Relaxed point defects in YSb3Se6 (P21/m)

Each is one defect in a periodic cell, named by the atoms that it adds and removes. Nearby atoms may have rearranged, and its site needn't be the most stable one. Unless it was free, the lattice is the bulk crystal's, which may come from another functional.

Y in place of one Se atom (Sb18Se35Y7, charge +1), loosely relaxed in r2SCAN+rVV10:
60
Lattice="11.8328 0 0.3566 0 11.8979 0 -2.7823 0 11.7378" pbc="T T T"
Y 2.266 1.006 0.33
Y 2.16 4.93 0.397
Y 1.992 8.987 0.433
Se 4.424 2.913 0.653
Se 4.454 6.781 0.765
Se 4.307 10.814 0.795
Se 11.114 4.903 1.5
Se 10.999 8.839 1.477
Sb 6.469 0.847 1.96
Sb 6.496 4.931 2.023
Sb 6.474 8.754 2.148
Sb 11.029 0.663 2.18
Se 1.409 11.247 2.404
Se 8.315 2.74 2.584
Se 1.949 7.056 2.593
Se 8.233 10.782 2.587
Se 2.049 3.07 2.666
Se 8.218 6.826 2.675
Sb -0.424 3.231 3.46
Sb -0.433 7.228 3.663
Y 9.156 0.826 4.687
Sb 2.464 0.943 5.014
Sb 2.884 5.02 5.036
Sb 2.733 8.999 5.133
Se 6.172 0.909 5.188
Se 6.149 4.918 5.237
Se 6.122 8.881 5.274
Se 0.283 5.198 5.426
Se 0.155 9.09 5.412
Se -0.025 1.406 5.624
Se 3.127 2.949 6.725
Se 8.91 2.899 6.719
Se 8.988 6.884 6.74
Se 8.915 10.823 6.802
Se 3.17 7.027 6.87
Se 3.026 10.957 6.892
Sb 6.202 2.945 7.011
Sb 6.236 6.892 7.036
Sb 6.208 10.84 7.052
Sb 9.639 4.979 8.606
Sb 9.636 8.737 8.641
Sb 9.661 0.936 8.693
Se 0.92 0.891 9.401
Se 7.148 4.849 9.375
Se 0.868 4.889 9.432
Se 7.115 8.836 9.376
Se 7.16 0.934 9.451
Se 0.841 8.79 9.552
Sb 2.584 2.896 9.945
Sb 2.582 6.839 10.036
Sb 2.555 10.775 10.1
Se -2.041 6.864 10.405
Se -1.98 2.897 10.486
Se -2.025 10.931 10.459
Se 4.741 0.89 11.326
Se 4.786 4.813 11.4
Se 4.669 8.832 11.436
Y 7.042 2.892 11.644
Y 6.926 10.758 11.595
Y 6.923 6.864 11.679

Y in place of one Se atom (Sb18Se35Y7, charge +3), loosely relaxed in r2SCAN+rVV10:
60
Lattice="11.8328 0 0.3566 0 11.8979 0 -2.7823 0 11.7378" pbc="T T T"
Y 2.017 0.988 0.386
Y 2.116 4.95 0.39
Y 2.111 8.939 0.39
Se 4.295 2.958 0.664
Se 4.352 6.936 0.697
Se 4.299 10.913 0.665
Se 11.054 4.951 1.633
Se 11.059 8.906 1.607
Se 10.871 0.988 1.724
Sb 6.252 0.994 1.952
Sb 6.357 5.044 2.193
Sb 6.357 8.854 2.183
Se 1.938 2.967 2.618
Se 1.956 6.942 2.589
Se 1.934 10.907 2.606
Se 8.035 2.926 2.68
Se 8.038 10.959 2.678
Se 8.118 6.946 2.766
Sb -0.452 3.31 3.456
Sb -0.447 10.571 3.481
Sb -0.44 6.945 3.614
Y 9.322 0.992 4.437
Sb 2.663 0.991 5.011
Sb 3.067 4.956 5.047
Sb 3.069 8.929 5.05
Se 6.015 4.883 5.343
Se 6.024 9 5.339
Se 0.221 4.992 5.385
Se 0.226 8.878 5.398
Se 0.056 0.899 5.451
Se 8.818 2.903 6.693
Se 8.841 11.004 6.681
Se 2.99 2.944 6.787
Se 3.008 6.94 6.813
Se 8.855 6.941 6.79
Se 3.032 10.933 6.8
Sb 6.173 2.672 7.019
Sb 6.181 11.206 7.005
Sb 6.174 6.939 7.107
Sb 9.586 0.996 8.647
Sb 9.446 5.032 8.716
Sb 9.45 8.833 8.696
Se 0.799 0.997 9.393
Se 7.064 0.986 9.42
Se 0.779 5.003 9.414
Se 0.784 8.877 9.413
Se 6.958 4.943 9.469
Se 6.965 8.926 9.461
Sb 2.471 2.997 9.968
Sb 2.527 6.94 10.002
Sb 2.466 10.889 9.962
Se -2.139 2.961 10.508
Se -2.182 6.945 10.494
Se -2.128 10.925 10.505
Se 4.608 0.997 11.37
Se 4.619 4.934 11.524
Se 4.613 8.958 11.513
Y 6.842 2.963 11.727
Y 6.726 6.943 11.739
Y 6.85 10.908 11.721

Y in place of one Se atom (Sb18Se35Y7, charge +5), loosely relaxed in r2SCAN+rVV10:
60
Lattice="11.8328 0 0.3566 0 11.8979 0 -2.7823 0 11.7378" pbc="T T T"
Y 2.017 0.985 0.388
Y 2.102 4.942 0.409
Y 9.407 6.915 0.36
Y 2.09 8.934 0.404
Se 4.286 2.971 0.648
Se 4.358 6.936 0.696
Se 4.293 10.878 0.651
Se 11.049 8.934 1.625
Se 10.912 0.986 1.735
Se 11.055 4.924 1.651
Sb 6.238 0.978 1.93
Sb 6.33 4.997 2.127
Sb 6.332 8.852 2.092
Se 1.976 2.975 2.625
Se 1.927 6.935 2.586
Se 1.962 10.893 2.614
Se 8.012 2.902 2.675
Se 8.014 10.959 2.682
Se 8.024 6.924 2.879
Sb -0.395 3.28 3.507
Sb -0.41 10.549 3.488
Sb -0.447 6.92 3.657
Y 9.374 0.974 4.353
Sb 2.679 0.979 5.047
Sb 3.001 8.929 5.048
Sb 3.032 4.942 5.063
Se 6.062 8.95 5.332
Se 6.043 4.949 5.363
Se 0.246 4.989 5.428
Se 0.238 8.866 5.43
Se 0.088 0.935 5.454
Se 8.949 11.045 6.632
Se 8.92 2.906 6.65
Se 3.03 2.953 6.811
Se 3.04 6.941 6.831
Se 8.88 6.957 6.773
Se 3.047 10.898 6.818
Sb 6.131 6.963 7.069
Sb 6.347 10.875 7.14
Sb 6.343 3.056 7.22
Sb 9.492 8.855 8.646
Sb 9.581 1.023 8.7
Sb 9.509 5.074 8.652
Se 6.913 4.756 9.227
Se 6.882 9.2 9.164
Se 0.781 0.989 9.378
Se 0.712 5.025 9.418
Se 0.71 8.853 9.409
Se 7.08 1.001 9.493
Sb 2.427 2.996 9.944
Sb 2.421 10.881 9.935
Sb 2.469 6.941 9.962
Se -2.135 2.998 10.516
Se -2.129 10.894 10.506
Se 9.351 6.97 10.738
Se 4.572 0.988 11.338
Se 4.663 4.929 11.509
Se 4.684 8.927 11.487
Y 6.854 10.958 11.743
Y 6.854 2.915 11.752

Y in place of one Se atom (Sb18Se35Y7, charge -1), loosely relaxed in r2SCAN+rVV10:
60
Lattice="11.8328 0 0.3566 0 11.8979 0 -2.7823 0 11.7378" pbc="T T T"
Y 2.055 0.996 0.31
Y 2.136 4.967 0.314
Y 2.12 8.93 0.329
Se 4.361 10.972 0.447
Se 4.369 2.879 0.514
Se 4.333 6.928 0.57
Y 6.518 1.051 0.743
Se 11.077 1.013 1.654
Se 11.135 5.041 1.665
Se 11.069 8.87 1.702
Sb 6.513 4.88 1.987
Sb 6.438 8.727 1.994
Se 8.06 2.82 2.399
Se 1.972 2.996 2.543
Se 1.971 10.933 2.513
Se 7.81 10.991 2.549
Se 8.2 6.857 2.628
Se 2.01 6.972 2.574
Sb -0.505 3.041 3.376
Sb 5.364 11.872 3.388
Sb -0.422 10.849 3.546
Sb -0.372 7.028 3.658
Sb 2.825 1.059 4.93
Sb 2.986 5.069 4.867
Sb 3.4 9.068 4.933
Se 6.866 1.11 5.223
Se 0.253 1.017 5.299
Se 0.354 4.954 5.337
Se 6.22 4.99 5.251
Se 6.171 8.882 5.272
Se 0.443 9.002 5.33
Se 3.266 3.01 6.648
Se 9.07 3.025 6.719
Se 3.175 7.012 6.678
Se 9.287 10.792 6.669
Se 3.331 11.059 6.715
Se 9.024 6.935 6.778
Sb 6.371 3.076 7.009
Sb 6.307 6.991 7.027
Sb 6.794 11.309 7.29
Sb 9.18 0.911 8.41
Sb 9.656 4.963 8.683
Sb 9.708 8.788 8.735
Se 0.514 1.013 9.125
Se 0.751 4.996 9.308
Se 0.732 8.873 9.3
Se 7.131 8.967 9.449
Se 7.119 4.916 9.453
Sb 2.486 11.319 9.728
Sb 2.47 2.605 9.762
Sb 2.365 6.948 9.812
Se 5.773 0.978 10.515
Se -2.047 2.985 10.463
Se -2.168 6.937 10.545
Se -2.059 10.899 10.467
Se 4.699 4.913 11.316
Se 4.736 8.964 11.365
Y 6.806 6.944 11.68
Y 7.036 3.104 11.78
Y 7.071 10.781 11.759

Y in place of one Se atom (Sb18Se35Y7, charge -3), loosely relaxed in r2SCAN+rVV10:
60
Lattice="11.8328 0 0.3566 0 11.8979 0 -2.7823 0 11.7378" pbc="T T T"
Y 2.089 0.987 0.313
Y 2.169 4.958 0.303
Y 2.151 8.904 0.325
Se 4.379 2.896 0.44
Se 4.416 11.005 0.514
Se 4.367 6.931 0.584
Y 6.538 1.004 0.902
Se 11.121 0.935 1.641
Se 11.189 5.059 1.614
Se 11.158 8.798 1.622
Sb 6.6 4.924 2.009
Sb 6.558 8.924 1.993
Se 8.208 2.888 2.406
Se 1.955 2.9 2.533
Se 8.047 11.026 2.46
Se 2.055 6.9 2.574
Se 8.243 6.943 2.627
Se 1.995 10.903 2.564
Sb -0.525 10.886 3.441
Sb 5.099 1.941 3.506
Sb -0.522 2.952 3.521
Sb -0.352 6.817 3.603
Sb 2.749 0.979 4.783
Sb 2.99 8.856 4.919
Sb 3.406 4.744 4.957
Se 6.785 0.948 5.243
Se -0.219 0.955 5.234
Se 0.393 4.851 5.308
Se 6.156 5.016 5.274
Se 0.356 8.915 5.347
Se 6.229 8.912 5.268
Se 3.294 10.907 6.615
Se 3.263 2.799 6.74
Se 9.153 3.15 6.659
Se 3.167 6.855 6.685
Se 8.994 10.874 6.734
Se 8.998 6.978 6.769
Sb 6.264 6.913 7.04
Sb 6.295 10.859 7.013
Sb 6.687 2.613 7.347
Sb 9.14 1.113 8.382
Sb 9.729 5.111 8.66
Sb 9.674 8.953 8.702
Se 0.545 0.964 9.11
Se 0.781 5.007 9.304
Se 0.752 8.919 9.339
Se 7.188 4.925 9.447
Se 7.139 8.957 9.485
Sb 2.532 2.55 9.726
Sb 2.372 6.964 9.814
Sb 2.555 11.337 9.782
Se -2.021 2.978 10.46
Se -2.115 6.956 10.483
Se -2.054 10.911 10.469
Se 5.754 0.98 10.567
Se 4.748 4.942 11.295
Se 4.722 8.92 11.318
Y 6.878 6.929 11.671
Y 7.067 3.111 11.776
Y 7.03 10.747 11.819

Y in place of one Se atom (Sb18Se35Y7, charge +2, atomic moments summing to 0.5 μB), loosely relaxed in r2SCAN+rVV10:
60
Lattice="11.8328 0 0.3566 0 11.8979 0 -2.7823 0 11.7378" pbc="T T T"
Y 2.02 0.992 0.386
Y 2.124 4.953 0.387
Y 2.116 8.942 0.394
Se 4.308 2.957 0.683
Se 4.363 6.936 0.705
Se 4.307 10.913 0.674
Se 11.068 4.968 1.649
Se 11.071 8.911 1.642
Se 10.878 0.986 1.755
Sb 6.262 0.982 2.019
Sb 6.367 5.035 2.181
Sb 6.364 8.843 2.19
Se 1.941 2.981 2.624
Se 1.957 6.938 2.603
Se 1.94 10.913 2.631
Se 8.043 2.927 2.693
Se 8.065 10.946 2.666
Se 8.13 6.937 2.751
Sb -0.449 3.284 3.482
Sb -0.445 10.583 3.524
Sb -0.454 6.954 3.604
Y 9.304 0.983 4.466
Sb 2.71 0.992 4.96
Sb 3.036 4.948 5.047
Sb 3.082 8.898 5.023
Se 6.006 4.858 5.341
Se 5.985 8.819 5.295
Se 0.078 0.948 5.43
Se 0.219 4.994 5.39
Se 0.218 8.876 5.418
Sb 6.067 11.374 6.53
Se 8.779 2.912 6.729
Se 8.792 11.034 6.653
Se 2.983 2.933 6.785
Se 2.989 6.93 6.812
Se 8.837 6.933 6.811
Se 3.062 10.947 6.751
Sb 6.078 2.709 6.998
Sb 6.139 6.892 7.125
Sb 9.477 0.99 8.621
Sb 9.457 5.017 8.712
Sb 9.412 8.845 8.704
Se 0.804 0.987 9.402
Se 0.809 4.999 9.424
Se 0.808 8.89 9.417
Se 7.03 0.994 9.518
Se 7.003 4.94 9.526
Se 6.949 8.942 9.477
Sb 2.486 2.973 9.988
Sb 2.546 6.949 10.01
Sb 2.499 10.905 9.982
Se -2.087 2.978 10.542
Se -2.143 6.965 10.491
Se -2.096 10.912 10.541
Se 4.596 0.997 11.42
Se 4.638 4.933 11.525
Se 4.625 8.951 11.519
Y 6.877 2.953 11.731
Y 6.764 6.953 11.724
Y 6.866 10.913 11.703

Y in place of one Se atom (Sb18Se35Y7, charge +4, atomic moments summing to 0.5 μB), loosely relaxed in r2SCAN+rVV10:
60
Lattice="11.8328 0 0.3566 0 11.8979 0 -2.7823 0 11.7378" pbc="T T T"
Y 2.018 0.99 0.391
Y 2.112 4.953 0.397
Y 2.105 8.937 0.398
Se 4.292 2.97 0.661
Se 4.361 6.938 0.698
Se 4.298 10.899 0.661
Se 11.052 4.952 1.627
Se 11.048 8.912 1.601
Se 10.888 0.993 1.739
Sb 6.24 0.992 1.944
Sb 6.357 8.849 2.136
Sb 6.353 5.032 2.158
Se 1.946 2.979 2.623
Se 1.939 6.939 2.582
Se 1.938 10.903 2.611
Se 8.026 2.92 2.678
Se 8.025 10.963 2.681
Se 8.101 6.938 2.778
Sb -0.44 3.31 3.463
Sb -0.443 10.56 3.471
Sb -0.454 6.946 3.608
Y 9.344 0.989 4.399
Sb 2.654 0.99 5.029
Sb 3.026 4.952 5.051
Sb 3.029 8.926 5.053
Se 6.038 4.903 5.356
Se 0.228 5.003 5.388
Se 0.23 8.874 5.401
Se 6.052 8.955 5.357
Se 0.061 0.919 5.452
Se 8.862 2.909 6.693
Se 8.886 11.019 6.675
Se 2.995 2.96 6.801
Se 3.029 6.939 6.825
Se 8.879 6.941 6.782
Se 3.037 10.913 6.806
Sb 6.232 2.863 7.095
Sb 6.173 6.922 7.102
Sb 6.271 10.948 7.134
Sb 9.572 1.011 8.697
Sb 9.479 5.038 8.693
Sb 9.499 8.836 8.667
Se 6.949 9.048 9.33
Se 0.786 0.997 9.385
Se 6.943 4.864 9.373
Se 0.751 5.014 9.419
Se 0.753 8.874 9.412
Se 7.067 0.989 9.485
Sb 2.452 2.995 9.959
Sb 2.499 6.945 9.98
Sb 2.446 10.896 9.95
Se -2.297 6.965 10.446
Se -2.138 2.981 10.522
Se -2.121 10.91 10.513
Se 4.582 0.995 11.359
Se 4.629 4.923 11.511
Se 4.642 8.96 11.497
Y 6.841 2.94 11.74
Y 6.854 10.942 11.738
Y 6.682 6.928 11.81

Sb in place of one Se atom (Sb19Se35Y6, charge -1), loosely relaxed in r2SCAN+rVV10:
60
Lattice="11.8328 0 0.3566 0 11.8979 0 -2.7823 0 11.7378" pbc="T T T"
Y 2.128 0.991 0.384
Y 2.113 4.956 0.392
Y 2.111 8.928 0.389
Se 4.36 2.969 0.691
Se 4.356 6.937 0.705
Se 4.36 10.899 0.686
Se 11.106 0.988 1.622
Se 11.097 4.956 1.616
Se 11.097 8.918 1.616
Sb 6.519 0.991 2.001
Sb 6.53 4.955 2.069
Sb 6.535 8.929 2.07
Se 8.224 2.969 2.63
Se 1.947 6.941 2.636
Se 8.229 10.913 2.631
Se 1.967 2.956 2.65
Se 8.206 6.94 2.697
Se 1.975 10.924 2.651
Sb -0.52 6.933 3.484
Sb -0.504 2.911 3.561
Sb -0.493 10.951 3.561
Sb 3.007 0.985 5.001
Sb 2.809 4.954 5.032
Sb 2.816 8.918 5.035
Sb 6.016 0.994 5.096
Se 6.031 4.994 5.301
Se 6.028 8.894 5.305
Se 0.011 0.987 5.376
Se 0.14 4.958 5.36
Se 0.144 8.912 5.362
Se 2.93 2.974 6.808
Se 8.796 3.005 6.75
Se 2.968 6.933 6.824
Se 8.867 6.941 6.764
Se 2.932 10.894 6.809
Se 8.803 10.884 6.756
Sb 6.078 3.023 7.097
Sb 6.18 6.941 7.097
Sb 6.088 10.865 7.1
Sb 9.559 1.002 8.488
Sb 9.565 4.948 8.585
Sb 9.57 8.94 8.589
Se 0.872 0.991 9.422
Se 0.867 4.953 9.428
Se 0.869 8.923 9.423
Se 7.146 0.986 9.464
Se 7.155 4.983 9.535
Se 7.155 8.893 9.53
Sb 2.567 2.969 10.009
Sb 2.553 6.934 10.023
Sb 2.568 10.901 10.005
Se -1.989 2.966 10.478
Se -1.963 6.94 10.492
Se -1.996 10.914 10.476
Se 4.767 0.996 11.316
Se 4.729 4.966 11.399
Se 4.726 8.923 11.396
Y 6.978 2.97 11.691
Y 6.994 6.936 11.73
Y 6.976 10.899 11.694
